Relaxed structures from a DFT study of HfBr4 adsorbed on hydroxylated monoclinic ZrO2(-111), with 4.5 bridging OH per nm²

They can include metastable forms and reference structures, such as a clean host or a free molecule. Learned potentials proposed many of the starting structures, and made any amorphous part.

A slab (Br4H12HfO78Zr36), relaxed in r2SCAN+rVV10 with the first 45 atoms held:
131
Lattice="11.9703 0 0 -4.9808 11.1149 0 0 0 31" pbc="T T F"
H 0.136 2.003 5.001
H 6.455 5.707 5.001
H 0.808 9.414 5
H 7.439 2.711 5.131
H 1.79 6.416 5.131
H -3.862 10.115 5.135
O -0.314 2.757 5.399
O 6.005 6.461 5.4
O 0.357 10.167 5.4
O 7.946 3.331 5.665
O 2.297 7.037 5.664
O -3.355 10.739 5.665
O 10.665 0.424 6.316
O 5.014 4.129 6.315
O -0.636 7.834 6.316
O 4.149 0.677 6.63
O 8.146 0.699 6.563
Zr 9.684 2.355 6.648
O -1.501 4.382 6.631
O 2.496 4.404 6.561
Zr 4.033 6.059 6.648
O -3.155 8.109 6.562
O 4.819 8.087 6.63
Zr -1.617 9.764 6.647
Zr 3.741 2.632 7.046
Zr -1.91 6.337 7.046
Zr 4.411 10.042 7.046
Zr 6.226 0.108 7.101
Zr 0.575 3.813 7.1
Zr 6.894 7.518 7.101
O 1.75 2.014 7.175
O 8.07 5.719 7.178
O 2.42 9.424 7.178
Zr 0.501 0.4 7.405
Zr 6.821 4.106 7.405
Zr 1.17 7.811 7.405
O 5.89 2.14 7.743
O 0.24 5.845 7.743
O 6.559 9.55 7.743
O -0.659 2.231 8.026
O 5.661 5.936 8.027
O 0.011 9.641 8.027
O 8.57 3.07 8.241
O 2.919 6.775 8.241
O -2.731 10.48 8.24
O 3.793 3 8.987
O -1.845 6.724 8.992
O 4.472 10.436 8.973
O 6.669 0.199 9.311
O 1.034 3.886 9.326
O 7.359 7.607 9.315
O 0.252 0.312 9.548
O 6.564 4.026 9.543
O 0.903 7.726 9.544
Zr 5.561 2.038 9.841
Zr 6.224 9.439 9.835
Zr -0.098 5.739 9.87
O -1.404 4.17 10.006
O 4.914 7.875 9.996
O 4.245 0.463 10.061
Zr -0.276 2.332 10.181
Zr 6.039 6.049 10.166
Zr 2.967 7.263 10.248
Zr 0.394 9.745 10.172
Zr 8.623 3.567 10.256
Zr -2.674 10.957 10.28
O 9.746 1.733 10.42
O 4.09 5.429 10.405
O -1.556 9.143 10.443
Zr 8.421 0.169 10.56
Zr 2.771 3.866 10.579
Zr -2.856 7.555 10.586
O 2.45 9.294 10.85
O 1.8 1.842 10.918
O 8.103 5.592 10.89
O 7.303 2.004 11.096
O 1.655 5.702 11.096
O -3.998 9.398 11.106
O 4.542 2.9 11.43
O 5.175 10.287 11.404
O -1.111 6.595 11.479
O -0.211 2.862 12.185
O 6.096 6.54 12.178
O 0.44 10.198 12.217
O 8.996 3.662 12.385
O 3.327 7.365 12.372
O -2.296 11.003 12.572
O 8.097 0.06 12.658
O 2.432 3.76 12.67
O -3.142 7.512 12.694
Zr 7.819 5.501 13.033
Zr 2.221 9.165 13.002
O 0.223 0.183 13.089
Zr 1.516 1.791 13.056
O 6.596 3.89 13.243
O 0.894 7.592 13.201
Zr 7.81 2.109 13.305
Zr 2.079 5.795 13.304
Zr -3.672 9.473 13.272
Zr 5.221 10.686 13.34
Zr 4.582 3.317 13.357
Zr -1.061 6.961 13.479
O 0.135 5.199 13.736
O 4.167 5.245 13.737
O 6.427 8.886 13.677
Zr 4.483 0.016 13.803
O 5.844 1.542 13.782
O 9.835 1.528 13.772
Zr -1.347 3.569 13.773
Zr 4.947 7.255 13.778
O 3.336 1.808 14.114
O -2.348 5.475 14.101
O 3.989 9.174 14.106
O -1.803 8.942 14.379
O 1.193 10.011 14.633
O 0.379 2.612 14.722
O 6.667 6.285 14.694
O 8.677 3.154 15.015
O 2.982 6.842 14.981
H 7.153 6.677 15.446
H 0.33 2.021 15.483
H 8.254 3.896 15.463
H 2.5 7.511 15.48
H 1.32 9.942 15.581
O -0.907 10.867 15.915
Br -4.057 10.607 16.013
Br -0.046 7.251 16.376
H 3.996 0.496 16.521
Hf -1.874 9.09 16.454
Br 8.387 7.285 17.169
Br -1.373 9.877 18.814

A slab (Br4H12HfO78Zr36), relaxed in r2SCAN+rVV10 with the first 45 atoms held:
131
Lattice="11.9703 0 0 -4.9808 11.1149 0 0 0 31" pbc="T T F"
H 0.136 2.003 5.001
H 6.455 5.707 5.001
H 0.808 9.414 5
H 7.439 2.711 5.131
H 1.79 6.416 5.131
H -3.862 10.115 5.135
O -0.314 2.757 5.399
O 6.005 6.461 5.4
O 0.357 10.167 5.4
O 7.946 3.331 5.665
O 2.297 7.037 5.664
O -3.355 10.739 5.665
O 10.665 0.424 6.316
O 5.014 4.129 6.315
O -0.636 7.834 6.316
O 4.149 0.677 6.63
O 8.146 0.699 6.563
Zr 9.684 2.355 6.648
O -1.501 4.382 6.631
O 2.496 4.404 6.561
Zr 4.033 6.059 6.648
O -3.155 8.109 6.562
O 4.819 8.087 6.63
Zr -1.617 9.764 6.647
Zr 3.741 2.632 7.046
Zr -1.91 6.337 7.046
Zr 4.411 10.042 7.046
Zr 6.226 0.108 7.101
Zr 0.575 3.813 7.1
Zr 6.894 7.518 7.101
O 1.75 2.014 7.175
O 8.07 5.719 7.178
O 2.42 9.424 7.178
Zr 0.501 0.4 7.405
Zr 6.821 4.106 7.405
Zr 1.17 7.811 7.405
O 5.89 2.14 7.743
O 0.24 5.845 7.743
O 6.559 9.55 7.743
O -0.659 2.231 8.026
O 5.661 5.936 8.027
O 0.011 9.641 8.027
O 8.57 3.07 8.241
O 2.919 6.775 8.241
O -2.731 10.48 8.24
O 3.802 3.025 8.973
O -1.857 6.704 8.987
O 4.474 10.428 8.992
O 6.69 0.196 9.316
O 1.018 3.903 9.311
O 7.354 7.591 9.326
O 0.234 0.315 9.544
O 6.572 4.017 9.549
O 0.913 7.73 9.543
Zr 5.555 2.029 9.835
Zr -0.089 5.743 9.841
Zr 6.221 9.444 9.871
O 4.245 0.464 9.996
O 4.916 7.875 10.008
O -1.405 4.167 10.062
Zr -0.276 2.334 10.172
Zr 6.043 6.036 10.182
Zr 0.389 9.754 10.166
Zr -2.684 10.967 10.248
Zr 8.626 3.547 10.281
Zr 2.972 7.271 10.257
O 9.745 1.732 10.444
O 4.095 5.438 10.42
O -1.561 9.134 10.405
Zr 8.445 0.144 10.586
Zr 2.77 3.873 10.56
Zr -2.879 7.57 10.579
O 1.78 1.883 10.85
O 8.12 5.546 10.919
O 2.453 9.296 10.89
O 7.302 1.987 11.107
O 1.653 5.708 11.096
O -3.996 9.407 11.096
O 4.505 2.876 11.404
O -1.108 6.604 11.429
O 5.209 10.299 11.48
O -0.229 2.785 12.218
O 6.109 6.566 12.186
O 0.445 10.243 12.178
O 3.346 7.366 12.385
O -2.323 11.069 12.372
O 9.004 3.593 12.573
O 8.159 0.101 12.695
O 2.447 3.764 12.658
O -3.218 7.463 12.671
Zr 1.552 1.754 13.002
Zr 2.169 9.205 13.034
O 6.542 3.886 13.088
Zr 7.836 5.494 13.057
O 0.225 0.181 13.203
O 0.945 7.593 13.243
Zr 7.629 2.062 13.273
Zr 4.552 3.275 13.34
Zr 2.159 5.812 13.306
Zr -3.571 9.498 13.305
Zr -1.069 7.02 13.357
Zr 5.26 10.665 13.48
O 5.758 1.475 13.678
O -1.483 8.949 13.738
O 6.455 8.903 13.736
Zr -1.168 3.719 13.805
O 0.193 5.245 13.782
O 4.185 5.232 13.773
Zr 4.973 7.273 13.774
Zr -0.702 10.958 13.778
O 3.32 1.762 14.107
O -2.314 5.511 14.115
O 3.972 9.178 14.102
O 9.501 1.531 14.379
O 0.527 2.602 14.634
O 6.698 6.315 14.722
O 1.017 9.988 14.694
O 3.024 6.856 15.016
O -2.669 10.544 14.982
H 1.502 10.378 15.447
H 1.83 0.099 15.481
H 6.649 5.726 15.485
H 2.6 7.597 15.465
H 0.653 2.53 15.582
O 10.397 3.455 15.917
Br 7.248 3.196 16.013
Br 6.273 10.95 16.376
Hf 9.43 1.678 16.454
H -1.645 4.199 16.522
Br 2.736 10.99 17.169
Br 9.932 2.46 18.815

A slab (Br4H12HfO78Zr36), relaxed in r2SCAN+rVV10 with the first 45 atoms held:
131
Lattice="11.9703 0 0 -4.9808 11.1149 0 0 0 31" pbc="T T F"
H 0.136 2.003 5.001
H 6.455 5.707 5.001
H 0.808 9.414 5
H 7.439 2.711 5.131
H 1.79 6.416 5.131
H -3.862 10.115 5.135
O -0.314 2.757 5.399
O 6.005 6.461 5.4
O 0.357 10.167 5.4
O 7.946 3.331 5.665
O 2.297 7.037 5.664
O -3.355 10.739 5.665
O 10.665 0.424 6.316
O 5.014 4.129 6.315
O -0.636 7.834 6.316
O 4.149 0.677 6.63
O 8.146 0.699 6.563
Zr 9.684 2.355 6.648
O -1.501 4.382 6.631
O 2.496 4.404 6.561
Zr 4.033 6.059 6.648
O -3.155 8.109 6.562
O 4.819 8.087 6.63
Zr -1.617 9.764 6.647
Zr 3.741 2.632 7.046
Zr -1.91 6.337 7.046
Zr 4.411 10.042 7.046
Zr 6.226 0.108 7.101
Zr 0.575 3.813 7.1
Zr 6.894 7.518 7.101
O 1.75 2.014 7.175
O 8.07 5.719 7.178
O 2.42 9.424 7.178
Zr 0.501 0.4 7.405
Zr 6.821 4.106 7.405
Zr 1.17 7.811 7.405
O 5.89 2.14 7.743
O 0.24 5.845 7.743
O 6.559 9.55 7.743
O -0.659 2.231 8.026
O 5.661 5.936 8.027
O 0.011 9.641 8.027
O 8.57 3.07 8.241
O 2.919 6.775 8.241
O -2.731 10.48 8.24
O 3.802 3.026 8.973
O -1.857 6.704 8.987
O 4.475 10.429 8.992
O 6.691 0.197 9.315
O 1.018 3.904 9.31
O 7.354 7.592 9.326
O 0.234 0.316 9.544
O 6.572 4.017 9.548
O 0.913 7.731 9.543
Zr 5.556 2.029 9.835
Zr -0.089 5.743 9.841
Zr 6.221 9.444 9.871
O 4.245 0.465 9.995
O 4.916 7.875 10.006
O -1.405 4.168 10.062
Zr -0.276 2.335 10.171
Zr 6.044 6.036 10.182
Zr 0.389 9.754 10.165
Zr -2.683 10.967 10.247
Zr 8.627 3.547 10.281
Zr 2.972 7.272 10.256
O 9.745 1.733 10.443
O 4.096 5.438 10.42
O -1.561 9.134 10.404
Zr 8.445 0.145 10.586
Zr 2.771 3.874 10.56
Zr -2.879 7.57 10.579
O 1.78 1.884 10.849
O 8.12 5.547 10.918
O 2.453 9.296 10.89
O 7.303 1.987 11.107
O 1.653 5.708 11.095
O -3.995 9.407 11.095
O 4.504 2.876 11.403
O -1.108 6.604 11.429
O 5.209 10.3 11.48
O -0.229 2.786 12.218
O 6.11 6.567 12.185
O 0.446 10.245 12.178
O 3.346 7.367 12.384
O -2.322 11.07 12.371
O 9.005 3.594 12.572
O 8.159 0.102 12.695
O 2.447 3.765 12.657
O -3.217 7.464 12.67
Zr 1.553 1.755 13.001
Zr 2.17 9.206 13.033
O 6.542 3.887 13.086
Zr 7.836 5.495 13.056
O 0.225 0.182 13.2
O 0.945 7.595 13.241
Zr 7.63 2.063 13.273
Zr 4.552 3.276 13.339
Zr 2.159 5.814 13.305
Zr -3.57 9.499 13.304
Zr -1.068 7.022 13.357
Zr 5.26 10.667 13.48
O 5.759 1.476 13.678
O -1.482 8.95 13.737
O 6.456 8.904 13.735
Zr -1.167 3.72 13.804
O 0.194 5.246 13.783
O 4.186 5.233 13.772
Zr 4.974 7.274 13.773
Zr -0.702 10.96 13.777
O 3.32 1.764 14.107
O -2.314 5.513 14.114
O 3.972 9.179 14.101
O 9.504 1.534 14.377
O 0.523 2.598 14.634
O 6.699 6.317 14.721
O 1.017 9.989 14.694
O 3.026 6.858 15.014
O -2.668 10.546 14.98
H 1.503 10.381 15.445
H 1.829 0.1 15.478
H 6.651 5.729 15.484
H 2.603 7.599 15.464
H 0.67 2.548 15.581
O 10.396 3.461 15.916
Br 7.252 3.201 16.01
Br 6.27 10.946 16.372
Hf 9.435 1.681 16.452
H -1.66 4.211 16.513
Br 2.733 11 17.167
Br 9.943 2.457 18.814

A slab (Br4H12HfO78Zr36), relaxed in r2SCAN+rVV10 with the first 45 atoms held:
131
Lattice="11.9703 0 0 -4.9808 11.1149 0 0 0 31" pbc="T T F"
H 0.136 2.003 5.001
H 6.455 5.707 5.001
H 0.808 9.414 5
H 7.439 2.711 5.131
H 1.79 6.416 5.131
H -3.862 10.115 5.135
O -0.314 2.757 5.399
O 6.005 6.461 5.4
O 0.357 10.167 5.4
O 7.946 3.331 5.665
O 2.297 7.037 5.664
O -3.355 10.739 5.665
O 10.665 0.424 6.316
O 5.014 4.129 6.315
O -0.636 7.834 6.316
O 4.149 0.677 6.63
O 8.146 0.699 6.563
Zr 9.684 2.355 6.648
O -1.501 4.382 6.631
O 2.496 4.404 6.561
Zr 4.033 6.059 6.648
O -3.155 8.109 6.562
O 4.819 8.087 6.63
Zr -1.617 9.764 6.647
Zr 3.741 2.632 7.046
Zr -1.91 6.337 7.046
Zr 4.411 10.042 7.046
Zr 6.226 0.108 7.101
Zr 0.575 3.813 7.1
Zr 6.894 7.518 7.101
O 1.75 2.014 7.175
O 8.07 5.719 7.178
O 2.42 9.424 7.178
Zr 0.501 0.4 7.405
Zr 6.821 4.106 7.405
Zr 1.17 7.811 7.405
O 5.89 2.14 7.743
O 0.24 5.845 7.743
O 6.559 9.55 7.743
O -0.659 2.231 8.026
O 5.661 5.936 8.027
O 0.011 9.641 8.027
O 8.57 3.07 8.241
O 2.919 6.775 8.241
O -2.731 10.48 8.24
O 3.802 3.026 8.973
O -1.857 6.705 8.987
O 4.475 10.429 8.992
O 6.691 0.197 9.315
O 1.018 3.904 9.31
O 7.354 7.592 9.326
O 0.234 0.316 9.544
O 6.572 4.017 9.548
O 0.914 7.731 9.543
Zr 5.556 2.029 9.835
Zr -0.089 5.744 9.841
Zr 6.222 9.444 9.87
O 4.245 0.465 9.995
O 4.916 7.875 10.006
O -1.405 4.168 10.061
Zr -0.275 2.335 10.171
Zr 6.044 6.037 10.182
Zr 0.389 9.754 10.165
Zr -2.683 10.968 10.247
Zr 8.627 3.548 10.281
Zr 2.972 7.272 10.256
O 9.745 1.733 10.444
O 4.096 5.438 10.42
O -1.56 9.134 10.405
Zr 8.445 0.145 10.586
Zr 2.771 3.874 10.56
Zr -2.879 7.571 10.579
O 1.78 1.884 10.849
O 8.12 5.547 10.918
O 2.453 9.297 10.89
O 7.303 1.988 11.107
O 1.653 5.709 11.095
O -3.995 9.408 11.096
O 4.505 2.876 11.403
O -1.108 6.605 11.429
O 5.209 10.3 11.48
O -0.228 2.788 12.218
O 6.11 6.568 12.185
O 0.446 10.245 12.177
O 3.346 7.367 12.384
O -2.322 11.071 12.371
O 9.005 3.594 12.572
O 8.159 0.102 12.694
O 2.447 3.765 12.657
O -3.217 7.465 12.67
Zr 1.553 1.755 13.001
Zr 2.17 9.206 13.033
O 6.543 3.888 13.087
Zr 7.836 5.496 13.056
O 0.226 0.183 13.201
O 0.946 7.595 13.242
Zr 7.63 2.064 13.272
Zr 4.552 3.276 13.339
Zr 2.16 5.814 13.305
Zr -3.57 9.5 13.304
Zr -1.068 7.022 13.357
Zr 5.261 10.666 13.48
O 5.759 1.477 13.678
O 6.456 8.904 13.735
O -1.483 8.95 13.737
Zr -1.167 3.721 13.804
O 0.194 5.247 13.782
O 4.186 5.233 13.772
Zr 4.974 7.274 13.773
Zr -0.701 10.96 13.777
O 3.321 1.764 14.106
O -2.314 5.513 14.114
O 3.972 9.18 14.101
O 9.502 1.532 14.378
O 0.527 2.603 14.634
O 6.698 6.317 14.721
O 1.017 9.99 14.694
O 3.026 6.858 15.015
O -2.668 10.548 14.98
H 1.502 10.38 15.447
H 1.831 0.103 15.478
H 6.65 5.727 15.483
H 2.603 7.599 15.464
H 0.663 2.545 15.582
O 10.396 3.457 15.916
Br 7.251 3.199 16.011
Br 6.273 10.948 16.376
Hf 9.433 1.679 16.453
H -1.651 4.203 16.519
Br 2.736 10.995 17.168
Br 9.937 2.461 18.814

A slab (Br4H12HfO78Zr36), relaxed in r2SCAN+rVV10 with the first 45 atoms held:
131
Lattice="11.9703 0 0 -4.9808 11.1149 0 0 0 31" pbc="T T F"
H 0.136 2.003 5.001
H 6.455 5.707 5.001
H 0.808 9.414 5
H 7.439 2.711 5.131
H 1.79 6.416 5.131
H -3.862 10.115 5.135
O -0.314 2.757 5.399
O 6.005 6.461 5.4
O 0.357 10.167 5.4
O 7.946 3.331 5.665
O 2.297 7.037 5.664
O -3.355 10.739 5.665
O 10.665 0.424 6.316
O 5.014 4.129 6.315
O -0.636 7.834 6.316
O 4.149 0.677 6.63
O 8.146 0.699 6.563
Zr 9.684 2.355 6.648
O -1.501 4.382 6.631
O 2.496 4.404 6.561
Zr 4.033 6.059 6.648
O -3.155 8.109 6.562
O 4.819 8.087 6.63
Zr -1.617 9.764 6.647
Zr 3.741 2.632 7.046
Zr -1.91 6.337 7.046
Zr 4.411 10.042 7.046
Zr 6.226 0.108 7.101
Zr 0.575 3.813 7.1
Zr 6.894 7.518 7.101
O 1.75 2.014 7.175
O 8.07 5.719 7.178
O 2.42 9.424 7.178
Zr 0.501 0.4 7.405
Zr 6.821 4.106 7.405
Zr 1.17 7.811 7.405
O 5.89 2.14 7.743
O 0.24 5.845 7.743
O 6.559 9.55 7.743
O -0.659 2.231 8.026
O 5.661 5.936 8.027
O 0.011 9.641 8.027
O 8.57 3.07 8.241
O 2.919 6.775 8.241
O -2.731 10.48 8.24
O 3.797 3.02 8.996
O -1.859 6.714 8.979
O 4.457 10.396 8.991
O 6.684 0.177 9.334
O 1.041 3.894 9.316
O 7.339 7.602 9.309
O 0.25 0.322 9.548
O 6.561 4.021 9.541
O 0.918 7.722 9.542
Zr -0.087 5.731 9.843
Zr 6.227 9.439 9.841
Zr 5.548 2.041 9.873
O 4.251 0.467 10.03
O -1.397 4.171 10.029
O 4.916 7.869 10.091
Zr -0.273 2.344 10.169
Zr 8.623 3.546 10.244
Zr 6.052 6.035 10.163
Zr 0.389 9.737 10.17
Zr 2.965 7.23 10.28
Zr -2.679 10.973 10.256
O 9.737 1.718 10.39
O 4.1 5.436 10.427
O -1.568 9.146 10.384
Zr 8.422 0.158 10.587
Zr 2.799 3.862 10.608
Zr -2.875 7.577 10.569
O 1.796 1.896 10.907
O 8.116 5.572 10.858
O 2.459 9.23 10.933
O 7.307 2.003 11.099
O 1.646 5.69 11.101
O -4.004 9.4 11.096
O -1.106 6.655 11.408
O 5.221 10.319 11.431
O 4.559 2.919 11.475
O -0.24 2.767 12.187
O 6.12 6.466 12.201
O 0.425 10.178 12.194
O 8.981 3.657 12.379
O -2.338 11.038 12.37
O 3.3 7.25 12.566
O 8.071 0.047 12.669
O -3.227 7.439 12.676
O 2.544 3.829 12.752
Zr 1.482 1.77 13.033
Zr 7.87 5.435 12.993
Zr 2.147 9.179 13.059
O 0.272 0.171 13.325
Zr 7.742 2.078 13.316
O 6.576 3.87 13.286
Zr -3.501 9.5 13.303
Zr 1.987 5.724 13.402
Zr -1.101 6.954 13.359
O 0.925 7.549 13.41
Zr 5.249 10.701 13.361
Zr 4.602 3.247 13.492
O 0.056 5.132 13.514
O 5.801 1.461 13.713
O 9.832 1.514 13.728
Zr 5.086 7.4 13.723
O -1.479 8.925 13.737
O 6.504 8.903 13.744
Zr -1.379 3.535 13.79
Zr -0.697 10.956 13.774
O 3.292 1.719 14.023
O -2.356 5.473 14.134
O 3.958 9.208 14.083
O 4.328 5.29 14.287
O 0.388 2.636 14.738
O 1.03 10.016 14.748
O 6.726 6.215 14.77
O 8.667 3.104 14.993
O -2.609 10.533 15.017
H 0.888 3.223 15.328
H 7.34 6.656 15.377
H 1.496 10.492 15.441
H 1.935 0.152 15.465
H 8.262 3.775 15.568
O 4.82 7.425 15.88
Br 1.852 5.524 16.06
Hf 5.154 5.443 16.299
H 4.156 7.964 16.319
Br 4.835 2.879 16.412
Br 7.489 5.2 17.422
Br 4.231 5.921 18.601
